Relaxed structures: I4/mcm CuAl2(211) on F-43m AlSb(100)

4 cells of CuAl2(211) on 8 of AlSb(100), with [11-3] along [01-1]; the film is strained by +4.5% and −1.1% in the plane and −1.6% along its normal. The learned potential PET-MAD placed the film on the substrate, for up to three pairs of terminations. DFT then relaxed up to 6 Å on each side of the interface, with the rest of the substrate held and the rest of the film rigid, and the same atoms of each slab alone.

The interface (144 Al, 40 Cu and 64 Sb atoms), relaxed in r2SCAN+rVV10:
248
Lattice="0 8.7189 0 -17.4378 0 0 0 0 48" pbc="T T F"
Sb -14.977 0.012 6.96
Sb -11.163 0.012 6.954
Sb -6.259 0.012 6.96
Sb -2.444 0.012 6.954
Sb -15.523 4.372 6.954
Sb -10.618 4.371 6.96
Sb -6.804 4.372 6.954
Sb -1.899 4.371 6.96
Al -17.431 0.039 7.693
Al -8.712 0.039 7.693
Al -13.071 4.399 7.693
Al -4.352 4.399 7.693
Al -15.242 2.194 8.54
Al -10.895 2.189 8.541
Al -6.523 2.194 8.54
Al -2.176 2.189 8.541
Al -15.254 6.549 8.541
Al -6.535 6.549 8.541
Al -10.882 6.553 8.54
Al -2.163 6.553 8.54
Sb -17.428 2.143 10.132
Sb -8.709 2.143 10.132
Sb -13.069 2.217 10.138
Sb -4.35 2.217 10.138
Sb -13.068 6.503 10.132
Sb -4.349 6.503 10.132
Sb -17.428 6.577 10.138
Sb -8.709 6.577 10.138
Al -13.078 0 11.67
Al -8.719 0 11.67
Al -4.359 0 11.67
Al 0 0 11.67
Al -13.078 4.359 11.67
Al -8.719 4.359 11.67
Al -4.359 4.359 11.67
Al 0 4.359 11.67
Sb -15.258 0 13.212
Sb -10.899 0 13.212
Sb -6.539 0 13.212
Sb -2.18 0 13.212
Sb -15.258 4.359 13.212
Sb -10.899 4.359 13.212
Sb -6.539 4.359 13.212
Sb -2.18 4.359 13.212
Al -15.258 2.18 14.753
Al -10.899 2.18 14.753
Al -6.539 2.18 14.753
Al -2.18 2.18 14.753
Al -15.258 6.539 14.753
Al -10.899 6.539 14.753
Al -6.539 6.539 14.753
Al -2.18 6.539 14.753
Sb -13.078 2.18 16.294
Sb -8.719 2.18 16.294
Sb -4.359 2.18 16.294
Sb 0 2.18 16.294
Sb -13.078 6.539 16.294
Sb -8.719 6.539 16.294
Sb -4.359 6.539 16.294
Sb 0 6.539 16.294
Al -13.078 0 17.835
Al -8.719 0 17.835
Al -4.359 0 17.835
Al 0 0 17.835
Al -13.078 4.359 17.835
Al -8.719 4.359 17.835
Al -4.359 4.359 17.835
Al 0 4.359 17.835
Sb -15.258 0 19.377
Sb -10.899 0 19.377
Sb -6.539 0 19.377
Sb -2.18 0 19.377
Sb -15.258 4.359 19.377
Sb -10.899 4.359 19.377
Sb -6.539 4.359 19.377
Sb -2.18 4.359 19.377
Al -15.258 2.18 20.918
Al -10.899 2.18 20.918
Al -6.539 2.18 20.918
Al -2.18 2.18 20.918
Al -15.258 6.539 20.918
Al -10.899 6.539 20.918
Al -6.539 6.539 20.918
Al -2.18 6.539 20.918
Sb -13.078 2.18 22.459
Sb -8.719 2.18 22.459
Sb -4.359 2.18 22.459
Sb 0 2.18 22.459
Sb -13.078 6.539 22.459
Sb -8.719 6.539 22.459
Sb -4.359 6.539 22.459
Sb 0 6.539 22.459
Al -13.078 0 24.001
Al -8.719 0 24.001
Al -4.359 0 24.001
Al 0 0 24.001
Al -13.078 4.359 24.001
Al -8.719 4.359 24.001
Al -4.359 4.359 24.001
Al 0 4.359 24.001
Sb -6.497 4.333 25.526
Sb -15.262 4.373 25.499
Sb -10.914 4.351 25.546
Sb -15.226 8.702 25.533
Sb -10.935 8.694 25.513
Sb -2.221 0.005 25.553
Sb -2.207 4.335 25.581
Sb -6.499 8.697 25.589
Al -11.088 2.136 27.035
Al -15.231 2.204 27.02
Al -6.365 2.198 27.118
Al -15.256 6.509 27.082
Al -11.053 6.548 27.068
Al -6.342 6.466 27.106
Al -2.251 6.537 27.108
Al -2.3 2.157 27.163
Sb -8.756 2.078 28.302
Sb -8.702 6.48 28.368
Sb -0.033 7.052 28.44
Sb -17.427 2.083 28.506
Sb -13.166 2.369 28.725
Sb -13.137 6.328 28.729
Sb -4.349 2.168 28.935
Sb -4.301 6.534 28.921
Al -17.334 4.558 29.481
Al -7.691 8.648 29.656
Al -9.318 4.264 29.788
Al -13.854 8.694 29.816
Cu -4.674 8.7 30.514
Cu -13.127 4.354 30.562
Al -3.847 4.362 30.673
Cu -8.811 2.064 30.92
Cu -0.154 6.495 30.933
Al -16.827 2.133 31.14
Al -8.034 6.307 31.223
Al -11.862 0.262 31.504
Al -15.545 5.051 31.548
Al -2.493 7.324 31.514
Al -15.688 8.006 31.484
Al -2.529 1.276 31.606
Al -11.233 2.956 31.64
Al -6.875 3.568 31.604
Al -11.178 5.68 31.576
Al -14.256 2.282 31.747
Al -5.503 6.591 31.746
Al -1.371 4.422 31.781
Cu -13.48 6.63 31.824
Al -6.753 0.802 31.854
Cu -4.757 2.215 31.865
Al -9.345 8.565 31.872
Cu -0.483 0.006 32.046
Cu -9.136 4.266 32.167
Cu -5.087 4.407 33.007
Cu -13.859 0.048 33.07
Cu -0.835 2.241 33.123
Al -13.26 4.395 33.22
Cu -9.514 6.468 33.221
Al -4.46 8.69 33.252
Al -0.083 6.535 33.377
Al -8.712 2.147 33.46
Al -16.242 3.654 33.74
Al -3.15 5.835 33.667
Al -16.259 0.776 33.823
Al -3.189 2.934 33.795
Al -11.902 7.258 33.815
Al -7.517 7.887 33.848
Al -11.915 1.467 33.873
Al -7.459 5.044 33.893
Al -14.842 6.551 34.045
Al -1.838 0.006 34.117
Al -6.05 2.229 34.118
Al -10.646 4.341 34.129
Cu -14.223 2.215 34.286
Cu -1.153 4.385 34.283
Cu -5.454 6.535 34.294
Cu -9.858 8.708 34.304
Cu -1.501 6.53 35.447
Cu -5.817 8.71 35.441
Cu -10.197 2.162 35.462
Cu -14.557 4.361 35.456
Al -13.88 0.002 35.638
Al -5.133 4.371 35.633
Al -0.793 2.187 35.653
Al -9.514 6.524 35.688
Al -3.811 1.426 35.965
Al -8.171 3.605 35.965
Al -12.53 5.785 35.965
Al -16.89 7.965 35.965
Al -8.21 0.73 36.099
Al -12.569 2.909 36.099
Al -16.928 5.089 36.099
Al -3.85 7.269 36.099
Al -15.596 2.149 36.38
Al -2.517 4.328 36.38
Al -6.877 6.508 36.38
Al -11.236 8.688 36.38
Cu -6.18 2.155 36.583
Cu -10.539 4.334 36.583
Cu -14.899 6.514 36.583
Cu -1.82 8.694 36.583
Cu -2.185 2.128 37.758
Cu -6.545 4.308 37.758
Cu -10.904 6.487 37.758
Cu -15.264 8.667 37.758
Al -10.209 2.138 37.958
Al -14.568 4.318 37.958
Al -1.49 6.497 37.958
Al -5.849 8.677 37.958
Al -13.216 1.364 38.179
Al -0.137 3.544 38.179
Al -4.497 5.724 38.179
Al -8.856 7.903 38.179
Al -0.168 0.671 38.314
Al -4.528 2.851 38.314
Al -8.887 5.031 38.314
Al -13.247 7.21 38.314
Al -7.559 2.119 38.648
Al -11.919 4.299 38.648
Al -16.278 6.478 38.648
Al -3.2 8.658 38.648
Cu -15.583 2.137 38.883
Cu -2.505 4.317 38.883
Cu -6.864 6.496 38.883
Cu -11.223 8.676 38.883
Cu -11.587 2.108 40.122
Cu -15.946 4.288 40.122
Cu -2.868 6.468 40.122
Cu -7.227 8.648 40.122
Al -15.598 0.015 40.339
Al -2.519 2.195 40.339
Al -6.879 4.374 40.339
Al -11.238 6.554 40.339
Al -9.498 0.774 40.436
Al -13.857 2.954 40.436
Al -0.779 5.133 40.436
Al -5.138 7.313 40.436
Al -5.219 1.442 40.568
Al -9.578 3.622 40.568
Al -13.938 5.801 40.568
Al -0.859 7.981 40.568
Al -12.935 0.03 40.708
Al -17.295 2.21 40.708
Al -4.217 4.389 40.708
Al -8.576 6.569 40.708
Cu -7.593 2.167 41.096
Cu -11.952 4.346 41.096
Cu -16.311 6.526 41.096
Cu -3.233 8.706 41.096

The strained slab of I4/mcm CuAl2(211) alone (80 Al and 40 Cu atoms), relaxed in r2SCAN+rVV10:
120
Lattice="0 8.7189 0 -17.4378 0 0 0 0 24" pbc="T T F"
Cu -4.367 0.03 6.947
Cu -8.729 2.207 6.947
Cu -13.086 4.39 6.947
Cu -0.009 6.567 6.947
Al -16.483 2.171 7.293
Al -3.401 4.356 7.296
Al -7.763 6.529 7.293
Al -12.119 8.717 7.296
Al -6.758 0.742 7.451
Al -2.45 1.479 7.481
Al -11.12 2.922 7.451
Al -6.812 3.656 7.482
Al -15.476 5.103 7.451
Al -11.169 5.839 7.48
Al -2.4 7.281 7.451
Al -15.53 8.017 7.482
Al -13.824 2.17 7.633
Al -0.741 4.346 7.632
Al -5.104 6.529 7.633
Al -9.46 8.704 7.632
Cu -0.396 0.069 7.887
Cu -4.753 2.252 7.886
Cu -9.115 4.428 7.887
Cu -13.472 6.612 7.886
Cu -13.846 0.03 9.114
Cu -0.768 2.208 9.115
Cu -5.127 4.389 9.114
Cu -9.486 6.567 9.115
Al -4.428 0.058 9.391
Al -8.787 2.237 9.392
Al -13.147 4.418 9.392
Al -0.068 6.597 9.392
Al -11.858 1.498 9.742
Al -16.217 3.677 9.739
Al -3.139 5.858 9.742
Al -7.498 8.037 9.74
Al -16.225 0.749 9.842
Al -3.146 2.929 9.842
Al -7.505 5.108 9.842
Al -11.865 7.288 9.842
Al -1.772 0.035 10.066
Al -6.13 2.215 10.066
Al -10.491 4.394 10.066
Al -14.849 6.575 10.066
Cu -9.83 0.047 10.223
Cu -14.19 2.227 10.225
Cu -1.111 4.407 10.223
Cu -5.471 6.586 10.224
Cu -5.845 0.002 11.441
Cu -10.204 2.181 11.442
Cu -14.564 4.361 11.441
Cu -1.485 6.541 11.442
Al -13.884 0.029 11.629
Al -0.806 2.208 11.629
Al -5.165 4.388 11.629
Al -9.524 6.568 11.629
Al -3.811 1.443 11.938
Al -8.171 3.623 11.938
Al -12.53 5.803 11.938
Al -16.89 7.983 11.938
Al -8.209 0.747 12.072
Al -12.569 2.927 12.072
Al -16.928 5.107 12.072
Al -3.85 7.287 12.072
Al -15.595 2.166 12.354
Al -2.517 4.346 12.354
Al -6.877 6.526 12.354
Al -11.236 8.706 12.354
Cu -6.179 2.172 12.557
Cu -10.539 4.352 12.557
Cu -14.898 6.532 12.557
Cu -1.82 8.712 12.557
Cu -2.185 2.146 13.732
Cu -6.544 4.325 13.732
Cu -10.904 6.505 13.732
Cu -15.263 8.685 13.732
Al -10.208 2.156 13.931
Al -14.568 4.335 13.931
Al -1.489 6.515 13.931
Al -5.849 8.695 13.931
Al -13.215 1.382 14.152
Al -0.137 3.562 14.152
Al -4.496 5.741 14.152
Al -8.856 7.921 14.152
Al -0.168 0.689 14.288
Al -4.527 2.869 14.288
Al -8.887 5.048 14.288
Al -13.246 7.228 14.288
Al -7.559 2.137 14.621
Al -11.919 4.316 14.621
Al -16.278 6.496 14.621
Al -3.2 8.676 14.621
Cu -15.583 2.155 14.856
Cu -2.504 4.334 14.856
Cu -6.864 6.514 14.856
Cu -11.223 8.694 14.856
Cu -11.586 2.126 16.095
Cu -15.946 4.306 16.095
Cu -2.868 6.486 16.095
Cu -7.227 8.665 16.095
Al -15.597 0.033 16.313
Al -2.519 2.212 16.313
Al -6.878 4.392 16.313
Al -11.238 6.572 16.313
Al -9.498 0.792 16.409
Al -13.857 2.971 16.409
Al -0.779 5.151 16.409
Al -5.138 7.331 16.409
Al -5.218 1.46 16.541
Al -9.578 3.639 16.541
Al -13.937 5.819 16.541
Al -0.859 7.999 16.541
Al -12.935 0.048 16.681
Al -17.295 2.227 16.681
Al -4.216 4.407 16.681
Al -8.576 6.587 16.681
Cu -3.233 0.004 17.07
Cu -7.592 2.184 17.07
Cu -11.952 4.364 17.07
Cu -16.311 6.544 17.07

The interface (144 Al, 40 Cu and 64 Sb atoms), relaxed in r2SCAN+rVV10:
248
Lattice="0 8.7189 0 -17.4378 0 0 0 0 50.4" pbc="T T F"
Sb -10.994 0.003 7.388
Sb -2.275 0.003 7.388
Sb -15.353 4.363 7.388
Sb -6.635 4.363 7.388
Al -10.882 1.557 9.397
Al -2.163 1.557 9.397
Al -15.245 2.814 9.402
Al -6.527 2.814 9.402
Al -15.241 5.917 9.397
Al -6.522 5.917 9.397
Al -10.886 7.173 9.402
Al -2.167 7.173 9.402
Sb -17.425 2.181 10.798
Sb -13.061 2.196 10.791
Sb -8.706 2.181 10.798
Sb -4.342 2.196 10.791
Sb -13.065 6.54 10.798
Sb -4.346 6.54 10.798
Sb -17.421 6.556 10.791
Sb -8.702 6.556 10.791
Al -13.1 0.01 12.343
Al -4.381 0.01 12.343
Al -8.74 4.369 12.343
Al -0.022 4.369 12.343
Al -17.418 0.006 12.354
Al -8.699 0.006 12.354
Al -13.058 4.366 12.354
Al -4.339 4.366 12.354
Sb -15.258 0 13.883
Sb -10.899 0 13.883
Sb -6.539 0 13.883
Sb -2.18 0 13.883
Sb -15.258 4.359 13.883
Sb -10.899 4.359 13.883
Sb -6.539 4.359 13.883
Sb -2.18 4.359 13.883
Al -15.258 2.18 15.424
Al -10.899 2.18 15.424
Al -6.539 2.18 15.424
Al -2.18 2.18 15.424
Al -15.258 6.539 15.424
Al -10.899 6.539 15.424
Al -6.539 6.539 15.424
Al -2.18 6.539 15.424
Sb -13.078 2.18 16.965
Sb -8.719 2.18 16.965
Sb -4.359 2.18 16.965
Sb 0 2.18 16.965
Sb -13.078 6.539 16.965
Sb -8.719 6.539 16.965
Sb -4.359 6.539 16.965
Sb 0 6.539 16.965
Al -13.078 0 18.506
Al -8.719 0 18.506
Al -4.359 0 18.506
Al 0 0 18.506
Al -13.078 4.359 18.506
Al -8.719 4.359 18.506
Al -4.359 4.359 18.506
Al 0 4.359 18.506
Sb -15.258 0 20.048
Sb -10.899 0 20.048
Sb -6.539 0 20.048
Sb -2.18 0 20.048
Sb -15.258 4.359 20.048
Sb -10.899 4.359 20.048
Sb -6.539 4.359 20.048
Sb -2.18 4.359 20.048
Al -15.258 2.18 21.589
Al -10.899 2.18 21.589
Al -6.539 2.18 21.589
Al -2.18 2.18 21.589
Al -15.258 6.539 21.589
Al -10.899 6.539 21.589
Al -6.539 6.539 21.589
Al -2.18 6.539 21.589
Sb -13.078 2.18 23.13
Sb -8.719 2.18 23.13
Sb -4.359 2.18 23.13
Sb 0 2.18 23.13
Sb -13.078 6.539 23.13
Sb -8.719 6.539 23.13
Sb -4.359 6.539 23.13
Sb 0 6.539 23.13
Al -13.078 0 24.672
Al -8.719 0 24.672
Al -4.359 0 24.672
Al 0 0 24.672
Al -13.078 4.359 24.672
Al -8.719 4.359 24.672
Al -4.359 4.359 24.672
Al 0 4.359 24.672
Sb -15.258 0 26.213
Sb -10.899 0 26.213
Sb -6.539 0 26.213
Sb -2.18 0 26.213
Sb -15.258 4.359 26.213
Sb -10.899 4.359 26.213
Sb -6.539 4.359 26.213
Sb -2.18 4.359 26.213
Al -15.274 2.142 27.65
Al -10.892 2.209 27.707
Al -6.566 2.164 27.728
Al -2.23 2.217 27.663
Al -10.921 6.498 27.839
Al -2.176 6.503 27.792
Al -15.236 6.576 27.805
Al -6.57 6.573 27.83
Sb -0.042 2.04 29.082
Sb -13.115 2.088 29.13
Sb -4.358 2.434 29.201
Sb -8.736 2.242 29.277
Sb -17.421 6.407 29.369
Sb -4.339 6.655 29.369
Sb -13.11 6.521 29.459
Sb -8.753 6.528 29.469
Al -3.802 0.238 30.713
Al -16.813 4.108 30.717
Al -13.854 4.179 30.718
Al -0.369 8.667 30.799
Al -9.206 0.093 30.933
Al -12.704 0.073 30.978
Al -8.494 4.347 31.13
Al -4.478 4.548 31.089
Sb -6.437 0.875 31.395
Sb -2.007 3.354 31.549
Sb -11.152 3.548 31.518
Sb -15.309 0.809 31.593
Cu -11.066 1.002 32.572
Cu -15.399 3.331 32.587
Al -2.029 0.751 32.742
Al -6.415 3.353 32.697
Cu -2.602 5.399 32.925
Cu -6.958 7.586 32.917
Al -10.359 5.522 33.248
Al -14.602 7.583 33.306
Al -0.544 6.871 33.439
Al -4.802 0.181 33.486
Al -13.446 1.762 33.539
Al -9.166 2.497 33.491
Al -0.316 4.053 33.534
Al -13.52 4.654 33.497
Al -4.965 6.129 33.466
Al -12.005 7.607 33.708
Al -9.232 8.371 33.659
Al -16.933 1.176 33.791
Al -3.865 3.306 33.79
Al -7.804 5.482 33.79
Cu -15.856 5.519 33.929
Cu -7.118 1.107 34.017
Cu -2.865 7.5 34.049
Cu -11.464 3.212 34.079
Cu -3.136 1.085 35.038
Cu -7.444 3.285 35.092
Cu -16.305 7.647 35.132
Al -15.521 3.255 35.249
Cu -11.91 5.406 35.198
Al -11.145 1.012 35.3
Al -2.436 5.404 35.416
Al -6.823 7.622 35.399
Al -14.206 0.328 35.683
Al -1.129 2.544 35.667
Al -5.486 4.709 35.731
Al -5.509 1.778 35.831
Al -9.838 3.985 35.816
Al -14.282 6.152 35.85
Al -9.886 6.843 35.781
Al -1.206 8.364 35.805
Al -8.539 1.079 36.091
Al -12.903 3.206 36.095
Al -17.193 5.402 36.088
Al -4.194 7.555 36.115
Cu -16.541 1.078 36.27
Cu -3.462 3.221 36.266
Cu -7.823 5.416 36.314
Cu -12.212 7.589 36.287
Cu -12.544 1.018 37.421
Cu -16.896 3.2 37.425
Cu -3.83 5.356 37.479
Cu -8.191 7.566 37.471
Al -3.139 1.014 37.62
Al -7.489 3.21 37.637
Al -11.858 5.382 37.675
Al -16.204 7.575 37.652
Al -6.15 0.265 37.96
Al -10.509 2.445 37.96
Al -14.868 4.624 37.96
Al -1.79 6.804 37.96
Al -14.907 1.749 38.094
Al -1.829 3.928 38.094
Al -6.188 6.108 38.094
Al -10.548 8.288 38.094
Al -0.496 0.988 38.376
Al -4.856 3.167 38.376
Al -9.215 5.347 38.376
Al -13.574 7.527 38.376
Cu -8.518 0.994 38.579
Cu -12.877 3.174 38.579
Cu -17.237 5.353 38.579
Cu -4.159 7.533 38.579
Cu -4.524 0.967 39.754
Cu -8.883 3.147 39.754
Cu -13.242 5.327 39.754
Cu -0.164 7.506 39.754
Al -12.547 0.977 39.954
Al -16.906 3.157 39.954
Al -3.828 5.337 39.954
Al -8.187 7.516 39.954
Al -15.554 0.203 40.174
Al -2.475 2.383 40.174
Al -6.835 4.563 40.174
Al -11.194 6.742 40.174
Al -6.866 1.69 40.31
Al -11.225 3.87 40.31
Al -15.585 6.05 40.31
Al -2.506 8.229 40.31
Al -9.898 0.958 40.644
Al -14.257 3.138 40.644
Al -1.179 5.318 40.644
Al -5.538 7.497 40.644
Cu -0.483 0.976 40.878
Cu -4.843 3.156 40.878
Cu -9.202 5.336 40.878
Cu -13.562 7.515 40.878
Cu -13.925 0.948 42.118
Cu -0.847 3.127 42.118
Cu -5.206 5.307 42.118
Cu -9.565 7.487 42.118
Al -4.857 1.034 42.335
Al -9.217 3.213 42.335
Al -13.576 5.393 42.335
Al -0.498 7.573 42.335
Al -16.196 1.793 42.432
Al -3.117 3.972 42.432
Al -7.477 6.152 42.432
Al -11.836 8.332 42.432
Al -7.557 0.281 42.563
Al -11.916 2.461 42.563
Al -16.276 4.641 42.563
Al -3.197 6.82 42.563
Al -2.195 1.049 42.704
Al -6.555 3.228 42.704
Al -10.914 5.408 42.704
Al -15.274 7.588 42.704
Cu -9.931 1.006 43.092
Cu -14.29 3.185 43.092
Cu -1.212 5.365 43.092
Cu -5.571 7.545 43.092
